Relaxed crystal structures

Ba3Fe4CrO12 (R3), relaxed in r2SCAN+U:
{"group": "R3", "cell": {"a": 5.46, "c": 37.313}, "sites": [["Ba", "3a", 0, 0, 0], ["Ba", "3a", 0, 0, 0.1139], ["Ba", "3a", 0, 0, 0.8873], ["Cr", "3a", 0, 0, 0.5039], ["Fe", "3a", 0, 0, 0.286], ["Fe", "3a", 0, 0, 0.3842], ["Fe", "3a", 0, 0, 0.6163], ["Fe", "3a", 0, 0, 0.7159], ["O", "3a", 0, 0, 0.3351], ["O", "3a", 0, 0, 0.6663], ["O", "3a", 0, 0, 0.5478], ["O", "9b", 0.343, 0.0019, 0.0641], ["O", "9b", 0.3289, -0.006, 0.9391], ["O", "9b", 0.4042, 0.4237, 0.1567]]}

Sr3Fe4CrO12 (C2), relaxed in r2SCAN+U:
{"group": "C2", "cell": {"a": 9.662, "b": 5.116, "c": 12.535, "beta": 109.17}, "sites": [["Sr", "2a", 0, 0, 0], ["Sr", "4c", 0.143, 0.036, 0.3351], ["Fe", "4c", 0.0997, 0.51, 0.8458], ["Fe", "4c", 0.2236, 0.5038, 0.1501], ["Cr", "2b", 0, 0.5484, 0.5], ["O", "4c", 0.0628, 0.734, 0.6114], ["O", "4c", 0.0938, 0.6291, 0.221], ["O", "4c", 0.0886, 0.1492, 0.817], ["O", "4c", 0.1375, 0.3661, 0.4916], ["O", "4c", 0.1405, 0.574, 0.9981], ["O", "4c", 0.2258, 0.1405, 0.1705]]}

Ba3Fe4MoO12 (P1), relaxed in r2SCAN+U:
{"group": "P1", "cell": {"a": 5.442, "b": 5.46, "c": 13.27, "alpha": 92.31, "beta": 78.28, "gamma": 119.84}, "sites": [["Ba", "1a", 0, 0, 0], ["Ba", "1a", 0.8218, 0.9597, 0.3261], ["Ba", "1a", 0.2118, 0.0827, 0.6738], ["Fe", "1a", 0.2571, 0.6457, 0.1434], ["Fe", "1a", 0.5926, 0.3122, 0.1406], ["Fe", "1a", 0.4179, 0.7038, 0.8594], ["Fe", "1a", 0.7495, 0.3683, 0.8562], ["Mo", "1a", 0.0232, 0.521, 0.4999], ["O", "1a", 0.3608, 0.7107, 0.0012], ["O", "1a", 0.6841, 0.3601, -0.0014], ["O", "1a", 0.246, 0.9725, 0.1846], ["O", "1a", 0.9082, 0.3001, 0.1703], ["O", "1a", 0.5501, 0.6201, 0.1878], ["O", "1a", 0.7621, 0.0438, 0.8115], ["O", "1a", 0.1093, 0.6984, 0.8153], ["O", "1a", 0.4244, 0.3695, 0.8302], ["O", "1a", 0.7868, 0.526, 0.6119], ["O", "1a", 0.8959, 0.517, 0.3872], ["O", "1a", 0.3655, 0.8276, 0.4965], ["O", "1a", 0.0539, 0.2133, 0.5041]]}

Ba3Fe4MoO12 (R3), relaxed in r2SCAN+U:
{"group": "R3", "cell": {"a": 5.528, "c": 28.316}, "sites": [["Ba", "3a", 0, 0, 0.251], ["Ba", "3a", 0, 0, 0.4926], ["Ba", "3a", 0, 0, 0.7465], ["Fe", "3a", 0, 0, 0.0232], ["Fe", "3a", 0, 0, 0.1229], ["Fe", "3a", 0, 0, 0.3693], ["Fe", "3a", 0, 0, 0.629], ["Mo", "3a", 0, 0, 0.874], ["O", "9b", 0.3618, 0.012, -0.0046], ["O", "9b", 0.1855, 0.3196, 0.0751], ["O", "9b", 0.821, 0.6586, 0.1632], ["O", "9b", 0.5161, 0.0027, 0.241]]}
